Relaxed structures from a DFT study of these cases:
- trimethylindium adsorbed on amorphous SiO2 with 4.1 OH per nm²
- the reaction O-H* + InMe3 → O-InMe2* + CH4 (InMe3 = trimethylindium) on amorphous SiO2 with 4.1 OH per nm²

They can include metastable forms and reference structures, such as a clean host or a free molecule. Learned potentials proposed many of the starting structures, and made any amorphous part.

A slab (C3H21InO60Si29), relaxed in r2SCAN+rVV10 with the first 34 atoms held:
114
Lattice="12.0481 0 0 -0.1842 12.0409 0 0 0 30" pbc="T T F"
H 6.495 8.504 6
H 1.397 2.37 6.221
H 5.891 4.253 6.189
H 11.44 11.547 6.236
O 0.269 11.59 6.618
O 0.771 2.226 6.933
O 8.161 3.645 7.092
H 10.634 4.226 7.212
Si 6.606 3.958 7.436
Si 6.571 8.685 7.449
Si 0.771 0.764 7.654
O 7.192 10.182 7.744
H 2.94 4.14 7.884
Si 9.444 3.98 8.027
O 5.941 2.668 8.148
O 7.549 7.546 8.092
O 5.076 8.57 8.086
O 2.237 0.405 8.21
O 6.488 5.182 8.481
O 9.145 0.083 8.704
O 11.695 0.874 8.784
O 9.067 5.368 8.81
O 3.884 10.753 8.875
O 9.703 2.679 8.951
Si 7.654 6.183 8.968
Si 7.948 10.878 9
Si 3.326 0.06 9.346
Si 10.2 1.178 9.301
Si 4.285 9.267 9.312
O 8.806 9.659 9.647
O 2.968 8.441 9.835
O 6.863 11.426 10.101
O 5.329 9.28 10.562
O 2.308 11.819 10.685
Si 3.014 4.296 9.332
O 3.01 5.892 9.463
O 4.472 1.164 9.661
Si 5.365 2.515 9.668
O 4.385 3.748 9.988
O 1.809 3.595 10.162
O 7.317 6.417 10.535
Si 2.85 7.021 10.575
O 6.535 2.624 10.802
O 10.349 1.089 10.902
Si 9.201 9.467 11.212
O 1.409 6.788 11.288
O 10.693 9.979 11.486
O 11.732 3.268 11.556
O 4.134 7.031 11.579
Si 1.3 3.31 11.676
O 8.999 7.955 11.713
Si 7.11 11.486 11.705
O 9.052 3.174 11.779
Si 10.46 2.35 11.923
Si 4.96 8.404 11.912
O 7.96 0.861 12.046
Si 7.616 2.436 11.998
Si 7.651 7.082 11.963
Si 2.014 0.281 12.143
O 8.187 10.362 12.099
O 1.953 1.915 12.221
O 0.339 11.778 12.368
O 6.408 8.001 12.49
O 1.687 4.573 12.654
O 5.87 11.316 12.729
Si 1.178 6.123 12.755
Si 11.433 10.563 12.798
O 3.97 9.26 12.852
O 7.926 6.044 13.167
O 2.772 11.627 13.268
O 10.732 1.809 13.411
O 11.713 6.152 13.359
O 0.241 9.309 13.352
O 7.133 2.772 13.51
O 1.968 7.171 13.728
O 10.356 11.206 13.847
Si 3.376 10.282 13.96
Si 1.181 8.461 14.37
Si 5.963 11.27 14.38
Si 10.325 0.664 14.481
H 8.032 10.406 14.514
Si 8.233 6.465 14.719
O 9.695 7.193 14.73
O 8.776 0.978 14.832
Si 7.398 1.847 14.838
Si 11.194 6.633 14.842
O 6.246 0.731 14.943
O 2.29 9.505 14.885
O 7.144 10.259 14.859
O 4.581 10.682 14.941
H 7.031 8.338 15.161
O 7.107 7.394 15.369
O 0.152 7.777 15.429
O 8.358 5.104 15.617
O 11.265 0.694 15.784
O 11.089 5.366 15.86
H 7.565 3.755 15.963
H 9.252 4.972 15.982
O 7.312 2.809 16.135
H 11.842 4.999 16.327
H 11.107 1.356 16.467
H 10.295 3.044 16.805
H 8.262 11.661 17.395
H 6.554 11.93 17.786
C 10.172 2.907 17.885
C 7.763 0.074 18.114
H 10.924 2.199 18.248
In 8.124 2.202 18.329
H 10.381 3.869 18.357
H 6.936 4.585 18.957
H 7.716 11.612 19.073
H 5.811 3.277 19.361
C 6.854 3.59 19.399
H 7.153 3.662 20.446

A slab (C3H21InO60Si29), relaxed in r2SCAN+rVV10 with the first 34 atoms held:
114
Lattice="12.0481 0 0 -0.1842 12.0409 0 0 0 30" pbc="T T F"
H 6.495 8.504 6
H 1.397 2.37 6.221
H 5.891 4.253 6.189
H 11.44 11.547 6.236
O 0.269 11.59 6.618
O 0.771 2.226 6.933
O 8.161 3.645 7.092
H 10.634 4.226 7.212
Si 6.606 3.958 7.436
Si 6.571 8.685 7.449
Si 0.771 0.764 7.654
O 7.192 10.182 7.744
H 2.94 4.14 7.884
Si 9.444 3.98 8.027
O 5.941 2.668 8.148
O 7.549 7.546 8.092
O 5.076 8.57 8.086
O 2.237 0.405 8.21
O 6.488 5.182 8.481
O 9.145 0.083 8.704
O 11.695 0.874 8.784
O 9.067 5.368 8.81
O 3.884 10.753 8.875
O 9.703 2.679 8.951
Si 7.654 6.183 8.968
Si 7.948 10.878 9
Si 3.326 0.06 9.346
Si 10.2 1.178 9.301
Si 4.285 9.267 9.312
O 8.806 9.659 9.647
O 2.968 8.441 9.835
O 6.863 11.426 10.101
O 5.329 9.28 10.562
O 2.308 11.819 10.685
Si 3.014 4.296 9.332
O 3.007 5.892 9.464
O 4.472 1.165 9.661
Si 5.365 2.515 9.668
O 4.385 3.748 9.988
O 1.808 3.594 10.162
O 7.318 6.418 10.535
Si 2.85 7.022 10.577
O 6.535 2.624 10.803
O 10.349 1.089 10.902
Si 9.202 9.467 11.212
O 1.409 6.79 11.291
O 10.694 9.979 11.484
O 11.732 3.268 11.557
O 4.135 7.031 11.579
Si 1.3 3.31 11.677
O 8.999 7.955 11.713
Si 7.111 11.486 11.704
O 9.053 3.173 11.782
Si 10.46 2.348 11.925
Si 4.96 8.404 11.912
O 7.961 0.861 12.046
Si 7.616 2.435 11.999
Si 7.651 7.082 11.963
Si 2.015 0.281 12.144
O 8.188 10.361 12.1
O 1.953 1.915 12.221
O 0.34 11.777 12.368
O 6.408 8.001 12.49
O 1.686 4.573 12.654
O 5.872 11.316 12.729
Si 1.178 6.123 12.757
Si 11.435 10.562 12.796
O 3.969 9.261 12.851
O 7.927 6.043 13.166
O 0.244 9.306 13.346
O 2.775 11.628 13.268
O 10.734 1.804 13.411
O 11.714 6.153 13.362
O 7.132 2.769 13.512
O 1.968 7.169 13.732
O 10.358 11.202 13.847
Si 3.377 10.283 13.959
Si 1.182 8.462 14.369
Si 5.966 11.269 14.381
Si 10.326 0.66 14.481
H 8.03 10.393 14.49
Si 8.236 6.466 14.718
O 9.696 7.197 14.726
O 8.776 0.974 14.829
Si 7.4 1.843 14.839
Si 11.194 6.637 14.844
O 6.247 0.728 14.947
O 2.291 9.506 14.885
O 7.148 10.257 14.856
O 4.583 10.679 14.941
H 7.034 8.339 15.166
O 7.108 7.393 15.368
O 0.152 7.782 15.43
O 8.365 5.105 15.614
O 11.263 0.69 15.786
O 11.098 5.372 15.866
H 7.57 3.753 15.961
H 9.254 4.98 15.989
O 7.319 2.808 16.136
H 11.837 5.072 16.398
H 11.11 1.36 16.462
H 10.313 3.057 16.816
H 8.241 11.683 17.383
H 6.546 11.955 17.828
C 10.194 2.9 17.894
C 7.765 0.091 18.126
H 10.935 2.172 18.239
In 8.137 2.217 18.335
H 10.421 3.849 18.386
H 6.99 4.622 18.957
H 7.746 11.623 19.077
H 5.824 3.335 19.306
C 6.872 3.624 19.383
H 7.137 3.676 20.44

A slab (C3H21InO60Si29), relaxed in r2SCAN+rVV10 with the first 34 atoms held:
114
Lattice="12.0481 0 0 -0.1842 12.0409 0 0 0 30" pbc="T T F"
H 6.495 8.504 6
H 1.397 2.37 6.221
H 5.891 4.253 6.189
H 11.44 11.547 6.236
O 0.269 11.59 6.618
O 0.771 2.226 6.933
O 8.161 3.645 7.092
H 10.634 4.226 7.212
Si 6.606 3.958 7.436
Si 6.571 8.685 7.449
Si 0.771 0.764 7.654
O 7.192 10.182 7.744
H 2.94 4.14 7.884
Si 9.444 3.98 8.027
O 5.941 2.668 8.148
O 7.549 7.546 8.092
O 5.076 8.57 8.086
O 2.237 0.405 8.21
O 6.488 5.182 8.481
O 9.145 0.083 8.704
O 11.695 0.874 8.784
O 9.067 5.368 8.81
O 3.884 10.753 8.875
O 9.703 2.679 8.951
Si 7.654 6.183 8.968
Si 7.948 10.878 9
Si 3.326 0.06 9.346
Si 10.2 1.178 9.301
Si 4.285 9.267 9.312
O 8.806 9.659 9.647
O 2.968 8.441 9.835
O 6.863 11.426 10.101
O 5.329 9.28 10.562
O 2.308 11.819 10.685
Si 3.011 4.3 9.33
O 3.012 5.895 9.465
O 4.469 1.164 9.658
Si 5.358 2.516 9.662
O 4.379 3.748 9.986
O 1.801 3.605 10.156
O 7.31 6.463 10.517
Si 2.854 7.024 10.577
O 6.526 2.62 10.788
O 10.349 1.097 10.9
Si 9.183 9.478 11.222
O 1.411 6.803 11.288
O 11.723 3.292 11.539
O 10.661 10.019 11.503
O 4.134 7.035 11.585
O 9.034 3.181 11.721
Si 1.289 3.321 11.669
O 9.003 7.969 11.748
Si 7.1 11.507 11.702
Si 10.445 2.378 11.904
Si 4.981 8.395 11.921
O 7.953 0.875 12.048
Si 7.604 2.453 11.986
Si 7.673 7.062 11.966
Si 1.998 0.292 12.134
O 8.15 10.357 12.113
O 1.948 1.926 12.211
O 0.316 11.812 12.359
O 6.413 7.943 12.528
O 1.683 4.583 12.649
Si 1.168 6.132 12.747
O 5.852 11.343 12.721
Si 11.403 10.613 12.809
O 4.006 9.256 12.88
O 8.002 5.902 13.021
O 11.704 6.162 13.347
O 2.747 11.615 13.254
O 10.732 1.828 13.381
O 0.224 9.36 13.355
O 7.098 2.821 13.476
O 1.933 7.185 13.74
O 10.333 11.248 13.874
Si 3.369 10.286 13.957
O 9.384 4.173 14.431
Si 1.141 8.485 14.363
H 7.94 10.39 14.363
Si 5.914 11.391 14.366
Si 10.285 0.735 14.47
Si 8.607 5.595 14.486
O 8.729 1.015 14.808
Si 7.383 1.949 14.847
O 6.189 0.848 14.9
Si 11.274 6.52 14.897
O 9.678 6.766 14.907
O 2.28 9.502 14.881
O 7.146 10.45 14.913
O 4.556 10.75 14.939
H 10.061 4.033 15.106
O 0.081 7.818 15.409
O 7.419 5.486 15.584
O 11.251 0.976 15.742
O 11.543 5.254 15.886
H 7.271 3.807 16.091
H 7.157 6.264 16.106
O 7.309 2.837 16.171
H 0.371 5.087 16.236
H 6.52 7.984 16.174
H 11.165 0.359 16.477
H 10.066 10.451 16.464
H 7.911 7.513 17.228
C 6.977 8.075 17.165
In 7.462 10.196 17.353
C 9.599 10.639 17.434
H 5.028 11.474 17.54
H 9.736 11.679 17.74
H 6.502 0.625 17.796
H 6.276 7.713 17.916
C 5.997 11.646 18.008
H 10.095 9.997 18.163
H 5.875 11.541 19.088

A slab (C3H21InO60Si29), relaxed in r2SCAN+rVV10 with the first 34 atoms held:
114
Lattice="12.0481 0 0 -0.1842 12.0409 0 0 0 30" pbc="T T F"
H 6.495 8.504 6
H 1.397 2.37 6.221
H 5.891 4.253 6.189
H 11.44 11.547 6.236
O 0.269 11.59 6.618
O 0.771 2.226 6.933
O 8.161 3.645 7.092
H 10.634 4.226 7.212
Si 6.606 3.958 7.436
Si 6.571 8.685 7.449
Si 0.771 0.764 7.654
O 7.192 10.182 7.744
H 2.94 4.14 7.884
Si 9.444 3.98 8.027
O 5.941 2.668 8.148
O 7.549 7.546 8.092
O 5.076 8.57 8.086
O 2.237 0.405 8.21
O 6.488 5.182 8.481
O 9.145 0.083 8.704
O 11.695 0.874 8.784
O 9.067 5.368 8.81
O 3.884 10.753 8.875
O 9.703 2.679 8.951
Si 7.654 6.183 8.968
Si 7.948 10.878 9
Si 3.326 0.06 9.346
Si 10.2 1.178 9.301
Si 4.285 9.267 9.312
O 8.806 9.659 9.647
O 2.968 8.441 9.835
O 6.863 11.426 10.101
O 5.329 9.28 10.562
O 2.308 11.819 10.685
Si 3.014 4.295 9.33
O 3.007 5.892 9.458
O 4.471 1.165 9.661
Si 5.367 2.516 9.672
O 4.384 3.749 9.986
O 1.806 3.596 10.158
O 7.316 6.426 10.534
Si 2.853 7.019 10.572
O 6.525 2.624 10.819
O 10.352 1.094 10.902
Si 9.203 9.475 11.212
O 1.414 6.787 11.29
O 10.69 9.996 11.49
O 11.726 3.279 11.553
O 4.14 7.027 11.571
Si 1.295 3.311 11.671
O 9.001 7.962 11.715
Si 7.111 11.486 11.704
O 9.041 3.178 11.78
Si 10.451 2.361 11.916
Si 4.956 8.403 11.91
O 7.964 0.858 12.033
Si 7.608 2.43 12.018
Si 7.649 7.095 11.959
Si 2.017 0.284 12.142
O 8.189 10.363 12.103
O 1.942 1.915 12.216
O 0.348 11.768 12.383
O 6.403 8.005 12.499
O 1.687 4.568 12.653
O 5.873 11.3 12.728
Si 1.189 6.12 12.756
O 3.954 9.254 12.843
Si 11.436 10.559 12.808
O 7.934 6.06 13.162
O 0.22 9.283 13.349
O 2.787 11.638 13.263
O 10.727 1.817 13.403
O 11.723 6.141 13.364
O 7.15 2.738 13.539
O 1.972 7.17 13.73
Si 3.368 10.283 13.949
O 10.38 11.202 13.883
H 4.388 5.838 14.113
Si 1.177 8.454 14.369
Si 5.961 11.25 14.379
Si 10.32 0.682 14.47
H 5.595 4.594 14.477
H 8.017 10.38 14.514
Si 8.266 6.423 14.713
O 8.761 0.899 14.814
O 9.708 7.18 14.761
Si 7.403 1.82 14.884
C 4.748 5.151 14.88
Si 11.209 6.61 14.851
O 2.262 9.528 14.868
O 7.13 10.212 14.857
O 4.577 10.658 14.933
O 6.248 0.695 14.955
H 3.954 4.427 15.083
H 7.044 8.304 15.178
O 7.135 7.36 15.411
O 0.155 7.766 15.434
O 8.374 5.055 15.574
O 11.281 0.94 15.746
H 9.258 4.898 15.944
O 11.115 5.332 15.861
H 11.873 4.764 16.017
H 7.512 3.657 16.106
O 7.337 2.705 16.208
H 11.174 0.404 16.533
In 5.265 6.24 16.698
H 4.414 8.885 16.719
H 3.048 7.845 17.104
C 4.116 7.997 17.276
H 6.592 4.319 18.217
H 7.52 5.825 18.202
C 6.514 5.405 18.271
H 4.265 8.195 18.338
H 6.105 5.678 19.245

A slab (C3H21InO60Si29), relaxed in r2SCAN+rVV10 with the first 34 atoms held:
114
Lattice="12.0481 0 0 -0.1842 12.0409 0 0 0 30" pbc="T T F"
H 6.495 8.504 6
H 1.397 2.37 6.221
H 5.891 4.253 6.189
H 11.44 11.547 6.236
O 0.269 11.59 6.618
O 0.771 2.226 6.933
O 8.161 3.645 7.092
H 10.634 4.226 7.212
Si 6.606 3.958 7.436
Si 6.571 8.685 7.449
Si 0.771 0.764 7.654
O 7.192 10.182 7.744
H 2.94 4.14 7.884
Si 9.444 3.98 8.027
O 5.941 2.668 8.148
O 7.549 7.546 8.092
O 5.076 8.57 8.086
O 2.237 0.405 8.21
O 6.488 5.182 8.481
O 9.145 0.083 8.704
O 11.695 0.874 8.784
O 9.067 5.368 8.81
O 3.884 10.753 8.875
O 9.703 2.679 8.951
Si 7.654 6.183 8.968
Si 7.948 10.878 9
Si 3.326 0.06 9.346
Si 10.2 1.178 9.301
Si 4.285 9.267 9.312
O 8.806 9.659 9.647
O 2.968 8.441 9.835
O 6.863 11.426 10.101
O 5.329 9.28 10.562
O 2.308 11.819 10.685
Si 3.012 4.298 9.331
O 3.015 5.893 9.466
O 4.472 1.163 9.662
Si 5.362 2.516 9.665
O 4.379 3.745 9.989
O 1.801 3.601 10.157
O 7.311 6.417 10.535
Si 2.853 7.023 10.577
O 6.533 2.634 10.797
O 10.34 1.087 10.903
Si 9.211 9.462 11.208
O 1.41 6.788 11.285
O 10.708 9.961 11.476
O 11.727 3.269 11.553
O 4.133 7.038 11.586
Si 1.294 3.312 11.67
O 9.002 7.947 11.704
Si 7.121 11.471 11.712
O 9.049 3.171 11.78
Si 10.457 2.347 11.924
Si 4.959 8.411 11.917
Si 7.609 2.441 11.994
Si 7.65 7.086 11.96
Si 2.001 0.285 12.134
O 7.93 0.864 12.059
O 8.21 10.364 12.087
O 1.948 1.918 12.215
O 0.328 11.78 12.341
O 6.408 8.007 12.492
O 1.686 4.572 12.651
Si 1.18 6.123 12.751
Si 11.435 10.561 12.787
O 5.898 11.26 12.758
O 3.971 9.267 12.862
O 7.92 6.049 13.168
O 0.254 9.312 13.344
O 2.749 11.629 13.264
O 10.733 1.807 13.411
O 11.715 6.149 13.354
O 7.124 2.798 13.504
O 1.968 7.167 13.729
O 10.377 11.208 13.842
Si 3.36 10.292 13.959
Si 1.181 8.46 14.366
Si 5.949 11.288 14.403
Si 10.311 0.653 14.469
Si 8.232 6.48 14.715
O 9.7 7.187 14.727
O 8.766 1 14.818
Si 7.393 1.866 14.821
Si 11.197 6.629 14.836
O 6.229 0.761 14.939
O 2.288 9.5 14.891
O 7.152 10.323 14.922
O 4.543 10.731 14.944
H 7.052 8.366 15.074
O 7.121 7.44 15.355
O 0.153 7.773 15.425
O 8.338 5.132 15.639
O 11.222 0.691 15.798
H 7.573 10.584 15.753
O 11.094 5.361 15.857
H 7.569 3.759 15.983
H 9.236 4.994 15.989
O 7.321 2.809 16.139
H 11.854 5.008 16.322
H 11.04 1.36 16.466
H 10.311 3.089 16.856
H 8.602 11.627 17.175
H 6.819 11.738 17.409
C 7.799 11.944 17.846
C 10.146 2.922 17.926
In 8.156 2.044 18.263
H 10.943 2.279 18.312
H 10.243 3.891 18.419
H 7.877 11.362 18.765
H 6.698 4.164 19.182
H 5.725 2.693 19.355
C 6.723 3.114 19.476
H 6.992 3.063 20.532

A slab (C3H21InO60Si29), relaxed in r2SCAN+rVV10 with the first 34 atoms held:
114
Lattice="12.0481 0 0 -0.1842 12.0409 0 0 0 30" pbc="T T F"
H 6.495 8.504 6
H 1.397 2.37 6.221
H 5.891 4.253 6.189
H 11.44 11.547 6.236
O 0.269 11.59 6.618
O 0.771 2.226 6.933
O 8.161 3.645 7.092
H 10.634 4.226 7.212
Si 6.606 3.958 7.436
Si 6.571 8.685 7.449
Si 0.771 0.764 7.654
O 7.192 10.182 7.744
H 2.94 4.14 7.884
Si 9.444 3.98 8.027
O 5.941 2.668 8.148
O 7.549 7.546 8.092
O 5.076 8.57 8.086
O 2.237 0.405 8.21
O 6.488 5.182 8.481
O 9.145 0.083 8.704
O 11.695 0.874 8.784
O 9.067 5.368 8.81
O 3.884 10.753 8.875
O 9.703 2.679 8.951
Si 7.654 6.183 8.968
Si 7.948 10.878 9
Si 3.326 0.06 9.346
Si 10.2 1.178 9.301
Si 4.285 9.267 9.312
O 8.806 9.659 9.647
O 2.968 8.441 9.835
O 6.863 11.426 10.101
O 5.329 9.28 10.562
O 2.308 11.819 10.685
Si 3.022 4.288 9.323
O 3.033 5.885 9.446
O 4.472 1.162 9.659
Si 5.365 2.512 9.664
O 4.389 3.745 9.991
O 1.814 3.561 10.124
O 7.334 6.42 10.543
Si 2.858 7.013 10.556
O 6.542 2.627 10.782
O 10.359 1.105 10.904
O 1.407 6.768 11.236
Si 9.177 9.498 11.222
O 10.651 10.045 11.508
O 11.759 3.272 11.552
O 4.136 7.027 11.571
O 9.056 3.201 11.731
Si 1.33 3.292 11.65
O 9.014 7.978 11.714
Si 7.088 11.508 11.711
Si 10.463 2.383 11.903
Si 4.966 8.394 11.914
O 7.971 0.875 12.025
Si 7.628 2.45 11.97
Si 7.681 7.092 11.964
Si 1.995 0.269 12.137
O 8.128 10.352 12.105
O 1.972 1.902 12.214
O 0.305 11.811 12.357
O 6.408 7.967 12.511
O 1.771 4.558 12.592
Si 1.187 6.081 12.693
O 5.828 11.397 12.728
Si 11.395 10.613 12.823
O 3.996 9.239 12.886
O 8.029 6.079 13.173
O 11.718 6.018 13.269
O 2.709 11.568 13.263
O 10.682 1.887 13.417
O 0.169 9.346 13.391
O 7.146 2.814 13.471
O 1.908 7.166 13.677
O 10.35 11.281 13.886
Si 3.322 10.239 13.972
Si 1.08 8.41 14.357
Si 5.868 11.398 14.384
Si 10.275 0.749 14.482
Si 8.365 6.454 14.716
O 8.695 0.939 14.799
Si 7.385 1.933 14.836
H 7.65 8.695 14.768
O 6.169 0.862 14.942
Si 11.447 6.189 14.89
O 2.234 9.43 14.877
O 7.08 10.436 14.905
O 4.509 10.742 14.936
O 8.333 8.054 15.045
H 7.942 10.87 14.963
O 9.864 6.017 15.096
O 0.017 7.65 15.338
O 0.203 5.084 15.747
O 7.297 5.649 15.652
O 11.191 1.021 15.785
H 11.919 4.185 15.798
H 7.348 3.87 15.951
O 7.467 2.914 16.093
H 10.023 10.409 16.314
H 6.952 6.131 16.414
H 11.029 0.445 16.541
H 5.855 8.36 16.651
C 9.437 10.503 17.233
H 8.729 11.329 17.152
In 8.483 8.56 17.511
C 6.324 8.248 17.631
H 10.794 7.069 17.819
H 9.41 5.962 17.889
H 6.062 7.269 18.043
H 10.123 10.694 18.06
C 9.775 6.946 18.185
H 5.869 8.995 18.283
H 9.807 6.972 19.277

A slab (C2H17InO60Si29), relaxed in r2SCAN+rVV10 with the first 34 atoms held:
109
Lattice="12.0481 0 0 -0.1842 12.0409 0 0 0 30" pbc="T T F"
H 6.495 8.504 6
H 1.397 2.37 6.221
H 5.891 4.253 6.189
H 11.44 11.547 6.235
O 0.269 11.591 6.618
O 0.771 2.226 6.933
O 8.161 3.645 7.092
H 10.633 4.226 7.212
Si 6.606 3.958 7.436
Si 6.571 8.685 7.449
Si 0.771 0.764 7.654
O 7.192 10.182 7.744
H 2.94 4.14 7.884
Si 9.444 3.98 8.027
O 5.941 2.668 8.148
O 7.549 7.546 8.092
O 5.076 8.57 8.086
O 2.237 0.405 8.21
O 6.488 5.182 8.481
O 9.145 0.083 8.704
O 11.695 0.874 8.784
O 9.067 5.368 8.81
O 3.884 10.753 8.875
O 9.703 2.679 8.951
Si 7.654 6.183 8.968
Si 7.948 10.878 9.001
Si 3.326 0.06 9.346
Si 10.2 1.178 9.301
Si 4.285 9.267 9.312
O 8.806 9.659 9.647
O 2.968 8.441 9.835
O 6.863 11.426 10.101
O 5.329 9.28 10.562
O 2.308 11.819 10.685
Si 3.016 4.297 9.333
O 3.008 5.892 9.471
O 4.47 1.165 9.661
Si 5.365 2.515 9.666
O 4.389 3.751 9.988
O 1.815 3.586 10.159
O 7.312 6.419 10.532
Si 2.847 7.023 10.582
O 6.535 2.622 10.799
O 10.364 1.098 10.9
Si 9.198 9.47 11.214
O 1.411 6.788 11.299
O 10.686 9.985 11.497
O 11.739 3.281 11.554
O 4.134 7.036 11.585
Si 1.307 3.312 11.676
O 9.004 7.954 11.7
Si 7.116 11.494 11.706
O 9.055 3.187 11.766
Si 10.464 2.366 11.911
Si 4.968 8.404 11.914
O 7.996 0.861 12.009
Si 7.627 2.43 11.982
Si 7.661 7.081 11.957
Si 2.008 0.279 12.141
O 8.174 10.353 12.105
O 1.951 1.912 12.224
O 0.333 11.777 12.365
O 6.414 7.997 12.491
O 1.705 4.569 12.651
Si 1.18 6.114 12.767
Si 11.443 10.553 12.806
O 5.883 11.373 12.751
O 3.999 9.268 12.87
O 7.943 6.042 13.152
O 0.258 9.302 13.349
O 2.759 11.617 13.268
O 10.724 1.822 13.401
O 11.722 6.139 13.37
O 7.14 2.737 13.497
O 1.981 7.161 13.736
H 5.456 4.939 13.923
O 10.383 11.196 13.875
Si 3.369 10.28 13.966
Si 1.176 8.44 14.38
Si 5.949 11.311 14.403
Si 10.334 0.666 14.46
H 8.004 10.422 14.562
Si 8.264 6.44 14.714
O 9.694 7.222 14.704
O 8.771 0.919 14.793
Si 7.429 1.845 14.845
C 4.864 4.889 14.836
H 4.115 5.681 14.829
H 4.364 3.921 14.885
Si 11.177 6.596 14.861
O 2.294 9.485 14.891
O 7.108 10.274 14.887
O 4.561 10.72 14.95
O 6.246 0.761 15.006
H 6.978 8.326 15.126
O 7.093 7.389 15.352
O 0.145 7.753 15.427
O 8.258 5.171 15.677
O 11.274 0.758 15.769
H 8.008 3.675 15.888
O 11.137 5.327 15.862
O 7.46 2.854 16.104
H 10.229 5.07 16.093
H 11.366 1.604 16.211
In 6.176 5.138 16.494
C 6.578 5.394 18.564
H 7.11 6.335 18.693
H 7.218 4.573 18.886
H 5.67 5.403 19.162

A slab (C2H17InO60Si29), relaxed in r2SCAN+rVV10 with the first 34 atoms held:
109
Lattice="12.0481 0 0 -0.1842 12.0409 0 0 0 30" pbc="T T F"
H 6.495 8.504 6
H 1.397 2.37 6.221
H 5.891 4.253 6.189
H 11.44 11.547 6.236
O 0.269 11.59 6.618
O 0.771 2.226 6.933
O 8.161 3.645 7.092
H 10.634 4.226 7.212
Si 6.606 3.958 7.436
Si 6.571 8.685 7.449
Si 0.771 0.764 7.654
O 7.192 10.182 7.744
H 2.94 4.14 7.884
Si 9.444 3.98 8.027
O 5.941 2.668 8.148
O 7.549 7.546 8.092
O 5.076 8.57 8.086
O 2.237 0.405 8.21
O 6.488 5.182 8.481
O 9.145 0.083 8.704
O 11.695 0.874 8.784
O 9.067 5.368 8.81
O 3.884 10.753 8.875
O 9.703 2.679 8.951
Si 7.654 6.183 8.968
Si 7.948 10.878 9.001
Si 3.326 0.06 9.347
Si 10.2 1.178 9.301
Si 4.285 9.267 9.312
O 8.806 9.659 9.647
O 2.968 8.441 9.835
O 6.863 11.426 10.101
O 5.329 9.28 10.562
O 2.308 11.819 10.685
Si 3.014 4.296 9.332
O 3.004 5.891 9.472
O 4.471 1.165 9.662
Si 5.365 2.516 9.667
O 4.387 3.751 9.986
O 1.813 3.584 10.158
O 7.314 6.417 10.533
Si 2.845 7.023 10.582
O 6.534 2.628 10.8
O 10.364 1.099 10.9
Si 9.199 9.473 11.214
O 1.409 6.788 11.301
O 10.688 9.983 11.501
O 11.739 3.283 11.556
O 4.132 7.036 11.585
Si 1.307 3.31 11.675
O 9.003 7.957 11.7
Si 7.116 11.497 11.706
O 9.055 3.189 11.765
Si 10.462 2.367 11.912
Si 4.966 8.403 11.912
O 7.992 0.866 12.004
Si 7.625 2.435 11.986
Si 7.66 7.083 11.956
Si 2.009 0.278 12.141
O 8.176 10.357 12.104
O 1.949 1.91 12.223
O 0.335 11.773 12.366
O 6.413 7.997 12.488
O 1.711 4.567 12.649
Si 1.184 6.112 12.769
Si 11.444 10.552 12.81
O 5.884 11.374 12.752
O 3.999 9.266 12.871
O 7.943 6.052 13.159
O 2.761 11.617 13.268
O 10.723 1.821 13.401
O 11.728 6.129 13.379
O 0.258 9.3 13.355
O 7.141 2.746 13.499
O 1.984 7.161 13.735
O 10.388 11.196 13.881
Si 3.372 10.281 13.966
H 5.417 4.788 14.181
Si 1.18 8.438 14.382
Si 5.95 11.324 14.403
Si 10.329 0.668 14.46
H 8.016 10.476 14.618
Si 8.264 6.472 14.712
O 9.705 7.227 14.703
O 8.762 0.906 14.779
H 4.185 5.921 14.791
Si 7.434 1.861 14.857
Si 11.183 6.592 14.866
O 2.298 9.484 14.892
O 7.111 10.284 14.893
O 4.566 10.72 14.949
O 6.249 0.77 15.005
C 4.812 5.066 15.044
H 7.018 8.425 15.1
H 4.179 4.227 15.327
O 7.111 7.479 15.32
O 0.154 7.747 15.432
O 8.181 5.249 15.727
O 11.264 0.765 15.773
H 7.892 3.741 15.907
O 11.128 5.325 15.87
O 7.481 2.85 16.115
H 10.225 5.084 16.128
H 11.335 1.609 16.224
In 6.156 5.599 16.606
C 6.667 6.082 18.609
H 7.382 6.903 18.575
H 7.139 5.215 19.068
H 5.799 6.374 19.197
